Relaxed structures from a DFT study of the reaction N-Hf(C5H5)(NMe2)2* + NH3 + NH3 → N-Hf(C5H5)(NH2)(NMe2)* + HNMe2 + NH3 (co-reactant's ligand exchange; following N-H* + HfCp(NMe2)3 → N-Hf(C5H5)(NMe2)2* + HNMe2; the grafted Hf is bonded to one NH of the surface) on β-Si3N4(0001) with 6.0 NH2 and 6.0 NH per nm²

They can include metastable forms and reference structures, such as a clean host or a free molecule. Learned potentials proposed many of the starting structures, and made any amorphous part.

A slab (C7H57HfN71Si45), relaxed in r2SCAN+rVV10 with the first 60 atoms held:
181
Lattice="13.1581 0 0 -6.5791 11.3953 0 0 0 27.5" pbc="T T F"
H 10.907 0.976 6
H 6.859 1.361 6
H 1.971 1.461 6
H 4.328 4.775 6
H 0.28 5.159 6
H 8.55 5.26 6
H -2.251 8.573 6
H 6.859 8.958 6
H 1.971 9.058 6
H 4.546 1.866 6.36
H -0.657 2.727 6.36
H 9.269 3.005 6.359
H -2.033 5.664 6.36
H 5.922 6.525 6.36
H 2.689 6.803 6.359
H 4.546 9.463 6.36
H -0.657 10.323 6.36
H -3.89 10.602 6.359
N 8.772 0 7.197
Si 10.487 0.212 7.197
Si 7.731 1.379 7.197
Si 1.52 2.207 7.197
N -0.203 2.392 7.197
N 4.609 2.426 7.197
N 8.752 2.779 7.197
N 2.193 3.798 7.197
Si 3.908 4.011 7.197
Si 1.152 5.177 7.197
Si 8.099 6.006 7.197
N -1.97 6.225 7.197
N 6.376 6.191 7.197
N 2.173 6.577 7.197
N -4.386 7.597 7.197
Si -2.672 7.809 7.197
Si 7.731 8.975 7.197
Si 1.52 9.804 7.197
N -0.203 9.989 7.197
N 4.609 10.023 7.197
N -4.406 10.375 7.197
N 4.386 0 8.649
N 10.985 1.02 8.649
N 1.97 1.372 8.649
N 6.783 1.406 8.649
Si 5.059 1.591 8.649
Si -1.152 2.42 8.649
Si 9.251 3.586 8.649
N -2.193 3.799 8.649
N 4.406 4.818 8.649
N 0.203 5.205 8.649
N 8.549 5.171 8.649
Si -1.52 5.389 8.649
Si 5.427 6.218 8.649
Si 2.672 7.384 8.649
N 4.386 7.597 8.649
N -2.173 8.617 8.649
N 1.97 8.969 8.649
N 6.782 9.003 8.649
Si 5.059 9.188 8.649
Si -1.152 10.017 8.649
Si -3.908 11.183 8.649
N 8.773 -0.001 10.121
Si 10.492 0.2 10.101
Si 7.739 1.388 10.102
Si 1.504 2.209 10.101
N -0.22 2.394 10.096
N 4.617 2.413 10.094
N 8.759 2.793 10.096
N 2.193 3.799 10.132
Si 3.915 3.998 10.101
Si 1.16 5.189 10.102
Si 8.086 6.005 10.102
N -1.961 6.212 10.096
N 6.36 6.188 10.095
N 2.183 6.589 10.094
N 8.769 7.596 10.129
Si -2.669 7.797 10.101
Si 7.737 8.987 10.101
Si 1.51 9.804 10.104
N -0.217 9.99 10.096
N 4.618 10.009 10.095
N -4.401 10.389 10.094
Si -1.17 10.008 11.547
N 4.38 0.002 11.644
N 10.989 1.001 11.555
N 1.949 1.377 11.556
N 6.795 1.414 11.553
Si 5.079 1.585 11.555
Si -1.166 2.405 11.558
Si 9.243 3.6 11.561
N 4.414 4.799 11.558
N 0.217 5.219 11.558
N 8.536 5.178 11.558
Si -1.504 5.385 11.558
Si 5.419 6.205 11.556
Si 2.669 7.402 11.553
N -2.183 8.606 11.553
N 1.957 8.973 11.555
N 6.794 9.018 11.557
Si 5.072 9.184 11.557
Si -3.915 11.202 11.552
N 10.964 3.798 11.655
N 4.389 7.595 11.653
N -0.158 2.414 12.939
N 4.558 2.447 12.936
N 8.738 2.732 12.944
N 6.427 6.22 12.938
N -2.005 6.258 12.941
N 2.194 6.507 12.937
N -0.16 9.999 12.918
N 4.557 10.048 12.939
N -4.408 10.326 12.937
Si 10.468 0.23 13.021
Si 7.726 1.358 13.025
Si 1.535 2.206 13.02
Si 3.898 4.019 13.016
Si 1.145 5.155 13.02
Si 8.123 6.008 13.023
Si -2.678 7.825 13.018
Si 7.724 8.962 13.016
Si 1.534 9.798 13.035
N 2.185 11.388 13.146
N 2.194 3.794 13.188
N -4.384 7.603 13.185
H 4.149 1.819 13.626
H 9.487 2.687 13.635
H -0.512 3.07 13.634
H -2.417 5.628 13.629
H 2.976 6.411 13.587
H 6.092 6.905 13.614
H 4.145 9.419 13.626
H -3.659 10.312 13.626
H -0.672 10.23 13.757
H 1.864 7.95 14.257
N 10.892 1.119 14.432
N 2.096 1.372 14.432
N 4.347 4.925 14.425
N 0.15 5.091 14.43
N 8.688 5.187 14.432
N -2.23 8.708 14.447
N 6.72 8.9 14.424
N 6.857 1.468 14.522
H 6.232 2.267 14.54
H 5.331 5.131 14.534
N 1.977 8.952 14.451
H 1.756 0.431 14.571
H 11.869 1.305 14.601
H 8.391 4.234 14.586
H -0.514 5.835 14.585
H 6.062 9.657 14.55
H 6.299 0.663 14.779
H -1.27 8.667 14.767
H -2.843 8.506 15.226
H 10.408 0.787 15.262
H 2.026 1.914 15.282
H 3.958 4.56 15.285
H 0.631 4.834 15.28
H 8.651 5.729 15.284
H 7.198 8.673 15.285
H 4.62 7.762 15.621
H 8.237 0.639 16.041
Hf 2.017 9.403 16.448
N 8.768 0.009 16.65
C 4.155 8.038 16.557
H 0.291 6.968 16.729
H -1.379 7.522 16.8
H 2.718 6.373 16.895
H 5.114 9.986 17.042
N 0.084 9.037 17.061
C 3.143 7.31 17.229
C -0.377 7.675 17.229
H -1.835 9.912 17.198
H 9.262 0.561 17.337
C 4.416 9.205 17.306
H -0.475 10.996 17.554
C -0.839 9.974 17.666
H -0.438 7.385 18.292
C 2.792 8.02 18.404
C 3.575 9.194 18.448
H -0.979 9.78 18.742
H 2.043 7.728 19.124
H 3.527 9.958 19.209

A slab (C7H57HfN71Si45), relaxed in r2SCAN+rVV10 with the first 60 atoms held:
181
Lattice="13.1581 0 0 -6.5791 11.3953 0 0 0 27.5" pbc="T T F"
H 10.907 0.976 6
H 6.859 1.361 6
H 1.971 1.461 6
H 4.328 4.775 6
H 0.28 5.159 6
H 8.55 5.26 6
H -2.251 8.573 6
H 6.859 8.958 6
H 1.971 9.058 6
H 4.546 1.866 6.36
H -0.657 2.727 6.36
H 9.269 3.005 6.359
H -2.033 5.664 6.36
H 5.922 6.525 6.36
H 2.689 6.803 6.359
H 4.546 9.463 6.36
H -0.657 10.323 6.36
H -3.89 10.602 6.359
N 8.772 0 7.197
Si 10.487 0.212 7.197
Si 7.731 1.379 7.197
Si 1.52 2.207 7.197
N -0.203 2.392 7.197
N 4.609 2.426 7.197
N 8.752 2.779 7.197
N 2.193 3.798 7.197
Si 3.908 4.011 7.197
Si 1.152 5.177 7.197
Si 8.099 6.006 7.197
N -1.97 6.225 7.197
N 6.376 6.191 7.197
N 2.173 6.577 7.197
N -4.386 7.597 7.197
Si -2.672 7.809 7.197
Si 7.731 8.975 7.197
Si 1.52 9.804 7.197
N -0.203 9.989 7.197
N 4.609 10.023 7.197
N -4.406 10.375 7.197
N 4.386 0 8.649
N 10.985 1.02 8.649
N 1.97 1.372 8.649
N 6.783 1.406 8.649
Si 5.059 1.591 8.649
Si -1.152 2.42 8.649
Si 9.251 3.586 8.649
N -2.193 3.799 8.649
N 4.406 4.818 8.649
N 0.203 5.205 8.649
N 8.549 5.171 8.649
Si -1.52 5.389 8.649
Si 5.427 6.218 8.649
Si 2.672 7.384 8.649
N 4.386 7.597 8.649
N -2.173 8.617 8.649
N 1.97 8.969 8.649
N 6.782 9.003 8.649
Si 5.059 9.188 8.649
Si -1.152 10.017 8.649
Si -3.908 11.183 8.649
N 8.773 -0.001 10.136
Si 10.493 0.201 10.104
Si 7.738 1.39 10.104
Si 1.505 2.208 10.102
N -0.22 2.393 10.094
N 4.617 2.413 10.093
N 8.761 2.792 10.095
N 2.193 3.799 10.133
Si 3.915 3.998 10.101
Si 1.159 5.19 10.101
Si 8.087 6.006 10.102
N -1.962 6.212 10.095
N 6.362 6.189 10.093
N 2.183 6.59 10.093
N -4.387 7.597 10.131
Si -2.666 7.798 10.102
Si 7.737 8.987 10.101
Si 1.505 9.802 10.107
N -0.219 9.989 10.093
N 4.617 10.009 10.094
N -4.401 10.389 10.094
N 4.383 0 11.642
N 10.993 1.001 11.56
N 1.948 1.375 11.556
N 6.796 1.423 11.557
Si 5.076 1.583 11.553
Si -1.164 2.411 11.554
Si 9.246 3.6 11.559
N 4.415 4.798 11.556
N 0.217 5.225 11.558
N 8.533 5.175 11.557
Si -1.504 5.389 11.558
Si 5.42 6.204 11.554
Si 2.67 7.403 11.551
N 4.389 7.593 11.647
N -2.171 8.601 11.553
N 1.946 8.97 11.563
N 6.793 9.02 11.557
Si 5.073 9.182 11.554
Si -1.164 10.006 11.554
Si -3.913 11.199 11.554
N -2.193 3.801 11.65
N -0.153 2.441 12.931
N 4.55 2.445 12.931
N 8.754 2.719 12.939
N 6.427 6.222 12.935
N -2.011 6.258 12.94
N 2.205 6.502 12.934
N -0.163 10.024 12.931
N 4.541 10.037 12.935
N -4.405 10.324 12.938
Si 10.474 0.225 13.024
Si 7.715 1.361 13.03
Si 1.538 2.209 13.019
Si 3.899 4.017 13.014
Si 1.147 5.157 13.018
Si 8.123 6.009 13.02
Si -2.676 7.831 13.021
Si 7.726 8.961 13.016
Si 1.527 9.799 13.044
N 8.768 0 13.207
N 2.195 3.797 13.189
N -4.383 7.601 13.183
H 4.137 1.81 13.613
H 9.499 2.689 13.634
H -0.489 3.128 13.605
H -2.418 5.627 13.63
H 2.996 6.39 13.572
H 6.095 6.91 13.609
H 4.118 9.403 13.612
H -3.642 10.276 13.614
H -0.53 10.66 13.636
H 1.898 7.919 14.188
N 10.979 1.109 14.421
N 6.694 1.319 14.417
N 2.09 1.374 14.427
H 11.958 1.366 14.423
N 4.355 4.923 14.418
N 0.149 5.103 14.427
N 8.679 5.178 14.429
N -2.251 8.736 14.429
N 1.995 8.914 14.434
N 6.714 8.895 14.421
H 6.013 2.054 14.53
H 5.34 5.121 14.525
H 6.052 9.65 14.54
H 1.785 0.42 14.555
H 8.361 4.23 14.571
H -0.504 5.858 14.579
H -1.276 8.891 14.648
H 10.726 0.66 15.294
H 7.071 1.008 15.3
H 2.024 1.904 15.284
H 3.962 4.572 15.281
H 0.629 4.847 15.278
H 8.63 5.717 15.282
H -2.765 8.464 15.255
H 7.202 8.69 15.282
H 4.558 7.534 15.541
H 8.827 0.355 15.684
Hf 2.032 9.244 16.443
C 4.095 7.768 16.487
N 2.307 11.248 16.567
H 2.582 6.15 16.703
H -1.416 7.519 16.783
H 0.208 6.868 16.977
H -1.765 9.968 16.96
C 3.046 7.04 17.103
N 0.098 8.969 17.089
H 5.137 9.631 17.112
H 9.283 0.465 17.264
C -0.466 7.657 17.321
C 4.4 8.868 17.317
H -0.382 10.991 17.374
C -0.819 10.004 17.522
C 2.713 7.687 18.318
H -0.672 7.48 18.39
C 3.545 8.821 18.446
H -1.074 9.9 18.59
H 1.943 7.384 19.011
H 3.523 9.535 19.257

A slab (C7H57HfN71Si45), relaxed in r2SCAN+rVV10 with the first 60 atoms held:
181
Lattice="13.1581 0 0 -6.5791 11.3953 0 0 0 27.5" pbc="T T F"
H 10.907 0.976 6
H 6.859 1.361 6
H 1.971 1.461 6
H 4.328 4.775 6
H 0.28 5.159 6
H 8.55 5.26 6
H -2.251 8.573 6
H 6.859 8.958 6
H 1.971 9.058 6
H 4.546 1.866 6.36
H -0.657 2.727 6.36
H 9.268 3.005 6.359
H -2.033 5.664 6.36
H 5.922 6.525 6.36
H 2.69 6.803 6.359
H 4.546 9.463 6.36
H -0.657 10.323 6.36
H -3.89 10.602 6.359
N 8.772 0 7.197
Si 10.487 0.212 7.197
Si 7.731 1.378 7.197
Si 1.52 2.207 7.197
N -0.203 2.392 7.197
N 4.609 2.426 7.197
N 8.752 2.779 7.197
N 2.193 3.798 7.197
Si 3.908 4.011 7.197
Si 1.152 5.177 7.197
Si 8.099 6.006 7.197
N -1.97 6.225 7.197
N 6.376 6.19 7.197
N 2.173 6.577 7.197
N -4.386 7.597 7.197
Si -2.672 7.809 7.197
Si 7.731 8.975 7.197
Si 1.52 9.804 7.197
N -0.203 9.989 7.197
N 4.609 10.023 7.197
N -4.406 10.375 7.197
N 4.386 0 8.649
N 10.985 1.02 8.649
N 1.97 1.372 8.649
N 6.782 1.406 8.649
Si 5.059 1.591 8.649
Si -1.152 2.42 8.649
Si 9.251 3.586 8.649
N -2.193 3.798 8.649
N 4.406 4.818 8.649
N 0.203 5.205 8.649
N 8.549 5.171 8.649
Si -1.52 5.39 8.649
Si 5.427 6.218 8.649
Si 2.672 7.384 8.649
N 4.386 7.597 8.649
N -2.173 8.617 8.649
N 1.97 8.969 8.649
N 6.782 9.003 8.649
Si 5.059 9.188 8.649
Si -1.152 10.017 8.649
Si -3.908 11.183 8.649
Si 10.493 0.2 10.103
Si 7.738 1.386 10.101
Si 1.505 2.208 10.103
N -0.22 2.393 10.096
N 4.617 2.413 10.096
N 8.76 2.79 10.092
N 2.193 3.799 10.133
Si 3.915 3.997 10.102
Si 1.16 5.19 10.101
Si 8.085 6.009 10.099
N -1.961 6.211 10.095
N 6.36 6.19 10.095
N 2.182 6.592 10.096
N -4.386 7.598 10.129
Si -2.665 7.798 10.101
Si 7.737 8.987 10.103
Si 1.506 9.801 10.109
N -0.219 9.988 10.093
N 4.618 10.009 10.097
N -4.401 10.389 10.095
N 2.194 11.393 10.13
Si 9.244 3.605 11.547
N 4.382 0 11.643
N 10.99 1.001 11.557
N 1.948 1.374 11.558
N 6.798 1.417 11.553
Si 5.08 1.583 11.556
Si -1.165 2.405 11.557
N 4.413 4.798 11.559
N 0.218 5.22 11.557
N 8.535 5.18 11.552
Si -1.504 5.385 11.555
Si 5.416 6.206 11.555
Si 2.667 7.406 11.556
N -2.168 8.599 11.555
N 1.944 8.972 11.569
N 6.796 9.012 11.558
Si 5.076 9.185 11.559
Si -1.164 10.008 11.553
Si -3.914 11.197 11.556
N 10.964 3.798 11.653
N 4.387 7.598 11.653
N -0.156 2.434 12.94
N 4.572 2.445 12.94
N 8.731 2.735 12.925
N -2.02 6.249 12.937
N 6.422 6.217 12.938
N 2.198 6.503 12.937
N -0.164 10.035 12.931
N 4.572 10.059 12.938
N -4.408 10.321 12.939
Si 10.469 0.227 13.026
Si 7.717 1.359 13.025
Si 1.539 2.202 13.023
Si 3.905 4.013 13.018
Si 1.151 5.15 13.015
Si 8.117 6.008 13.015
Si -2.681 7.825 13.017
Si 7.722 8.959 13.024
Si 1.527 9.805 13.052
N 8.771 0.001 13.182
N 2.199 3.79 13.188
N -4.384 7.595 13.185
H 4.179 1.811 13.634
H -0.465 3.159 13.589
H -2.433 5.615 13.619
H 2.983 6.418 13.583
H 6.09 6.906 13.613
H -3.656 10.288 13.627
H -0.517 10.698 13.62
H 9.435 2.801 13.65
H 4.231 9.434 13.665
H 1.79 7.944 14.261
N 6.769 1.287 14.449
N 2.093 1.369 14.433
N 4.355 4.912 14.431
N 0.137 5.084 14.415
N 8.662 5.17 14.433
N -2.224 8.722 14.421
N 6.731 8.866 14.435
N 10.963 1.015 14.478
H 11.843 1.509 14.49
H 5.339 5.131 14.518
H -0.527 5.835 14.536
H -1.24 8.924 14.53
N 1.941 8.934 14.468
H 1.76 0.426 14.57
H 8.261 4.258 14.603
H 6.054 9.587 14.637
H 6.108 2.006 14.693
H 10.272 1.429 15.084
H 7.188 0.809 15.239
H 2.015 1.91 15.284
H 3.997 4.515 15.29
H 0.615 4.867 15.278
H 8.627 5.737 15.27
H -2.643 8.407 15.286
H 7.218 8.579 15.272
H 2.507 6.224 15.802
H 4.483 10.9 15.904
Hf 2.374 9.325 16.432
H -0.557 9.717 16.509
H 5.687 0.044 16.644
N 4.209 10.161 16.556
C 2.409 6.807 16.704
H 0.208 7.108 16.884
N 1.134 10.883 16.972
H 4.993 9.925 17.148
C -0.291 10.62 17.066
H 4.527 7.117 17.29
C 1.201 7.286 17.271
H 7.55 1.559 17.377
C 3.479 7.282 17.491
C 8.075 0.661 17.741
H 9.149 0.84 17.676
H -0.616 10.48 18.11
C 1.529 8.053 18.415
C 2.938 8.056 18.545
H 7.812 0.554 18.806
H 0.831 8.561 19.062
H 3.501 8.577 19.306

A slab (C7H57HfN71Si45), relaxed in r2SCAN+rVV10 with the first 60 atoms held:
181
Lattice="13.1581 0 0 -6.5791 11.3953 0 0 0 27.5" pbc="T T F"
H 10.907 0.976 6
H 6.859 1.361 6
H 1.971 1.461 6
H 4.328 4.775 6
H 0.28 5.159 6
H 8.55 5.26 6
H -2.251 8.573 6
H 6.859 8.958 6
H 1.971 9.058 6
H 4.546 1.866 6.36
H -0.657 2.727 6.36
H 9.268 3.005 6.359
H -2.033 5.664 6.36
H 5.922 6.525 6.36
H 2.69 6.803 6.359
H 4.546 9.463 6.36
H -0.657 10.323 6.36
H -3.89 10.602 6.359
N 8.772 0 7.197
Si 10.487 0.212 7.197
Si 7.731 1.378 7.197
Si 1.52 2.207 7.197
N -0.203 2.392 7.197
N 4.609 2.426 7.197
N 8.752 2.779 7.197
N 2.193 3.798 7.197
Si 3.908 4.011 7.197
Si 1.152 5.177 7.197
Si 8.099 6.006 7.197
N -1.97 6.225 7.197
N 6.376 6.19 7.197
N 2.173 6.577 7.197
N -4.386 7.597 7.197
Si -2.672 7.809 7.197
Si 7.731 8.975 7.197
Si 1.52 9.804 7.197
N -0.203 9.989 7.197
N 4.609 10.023 7.197
N -4.406 10.375 7.197
N 4.386 0 8.649
N 10.985 1.02 8.649
N 1.97 1.372 8.649
N 6.782 1.406 8.649
Si 5.059 1.591 8.649
Si -1.152 2.42 8.649
Si 9.251 3.586 8.649
N -2.193 3.798 8.649
N 4.406 4.818 8.649
N 0.203 5.205 8.649
N 8.549 5.171 8.649
Si -1.52 5.39 8.649
Si 5.427 6.218 8.649
Si 2.672 7.384 8.649
N 4.386 7.597 8.649
N -2.173 8.617 8.649
N 1.97 8.969 8.649
N 6.782 9.003 8.649
Si 5.059 9.188 8.649
Si -1.152 10.017 8.649
Si -3.908 11.183 8.649
Si 10.491 0.2 10.101
Si 7.738 1.387 10.102
Si 1.506 2.208 10.103
N -0.219 2.391 10.095
N 4.616 2.413 10.095
N 8.761 2.788 10.091
N 2.192 3.799 10.132
Si 3.913 3.998 10.102
Si 1.16 5.191 10.103
Si 8.085 6.007 10.1
N -1.963 6.21 10.094
N 6.359 6.192 10.095
N 2.181 6.594 10.098
N -4.386 7.598 10.13
Si -2.664 7.796 10.099
Si 7.738 8.988 10.099
Si 1.506 9.801 10.112
N -0.219 9.988 10.095
N 4.616 10.009 10.096
N -4.4 10.389 10.094
N 2.193 11.392 10.131
N 4.384 0.002 11.646
N 10.992 0.999 11.554
N 1.952 1.376 11.558
N 6.795 1.421 11.553
Si 5.077 1.588 11.556
Si -1.162 2.405 11.558
Si 9.245 3.598 11.551
N 10.965 3.793 11.647
N 4.409 4.802 11.555
N 0.217 5.221 11.558
N 8.531 5.171 11.55
Si -1.504 5.379 11.553
Si 5.414 6.207 11.556
Si 2.664 7.405 11.562
N -2.164 8.596 11.552
N 1.942 8.973 11.578
N 6.792 9.016 11.553
Si 5.073 9.187 11.558
Si -1.164 10.009 11.554
Si -3.912 11.199 11.556
N 4.385 7.6 11.656
N -0.154 2.42 12.939
N 4.573 2.456 12.94
N 8.741 2.733 12.934
N -2.023 6.238 12.935
N 6.42 6.21 12.937
N 2.193 6.513 12.947
N -0.169 10.037 12.941
N 4.555 10.055 12.947
N -4.401 10.313 12.934
Si 10.462 0.237 13.017
Si 7.717 1.368 13.022
Si 1.541 2.208 13.022
Si 3.901 4.023 13.018
Si 1.146 5.158 13.021
Si 8.113 5.995 13.014
Si -2.686 7.811 13.004
Si 7.735 8.946 13.005
Si 1.524 9.808 13.06
N 8.765 0.006 13.178
N 2.197 3.798 13.184
N 8.773 7.582 13.168
H 4.178 1.825 13.635
H 9.495 2.695 13.618
H -0.493 3.095 13.624
H -2.455 5.606 13.609
H 2.976 6.415 13.596
H 6.09 6.894 13.618
H 4.129 9.418 13.618
H -3.641 10.26 13.613
H -0.508 10.734 13.605
H 1.868 7.966 14.31
N 10.889 1.158 14.412
N 6.745 1.286 14.439
N 2.103 1.373 14.429
N 4.337 4.935 14.426
N 0.14 5.1 14.428
N 8.675 5.172 14.428
N -2.241 8.725 14.395
N 6.723 8.871 14.403
H -1.265 8.98 14.445
H -0.545 5.841 14.496
N 1.953 8.972 14.501
H 6.06 9.628 14.468
H 1.792 0.42 14.555
H 11.855 1.383 14.598
H 8.353 4.226 14.576
H 5.321 5.12 14.565
H 6.103 2.028 14.665
H 7.185 0.863 15.248
H 10.36 0.965 15.249
H 2.02 1.904 15.285
H 3.892 4.622 15.278
H 0.676 5.033 15.284
H 8.617 5.719 15.276
H -2.595 8.387 15.279
H 7.219 8.75 15.276
H 4.875 10.365 15.714
H -0.519 9.364 16.176
H -1.1 11.024 16.183
H 4.825 7.733 16.306
Hf 2.118 9.217 16.532
C 4.499 9.912 16.616
H 0.336 7.192 16.766
C -0.533 10.284 16.765
C 4.469 8.535 16.937
N 1.233 7.479 17.139
N 0.824 10.726 17.053
H 6.812 1.316 17.462
H 10.354 0.3 17.722
H -1.091 10.066 17.689
C 3.895 10.624 17.677
C 7.369 0.484 17.92
H 1.488 6.837 17.874
H 8.371 0.843 18.146
C 3.854 8.407 18.207
H 3.669 7.479 18.726
C 3.5 9.694 18.664
H 6.866 0.259 18.874
H 2.986 9.924 19.585
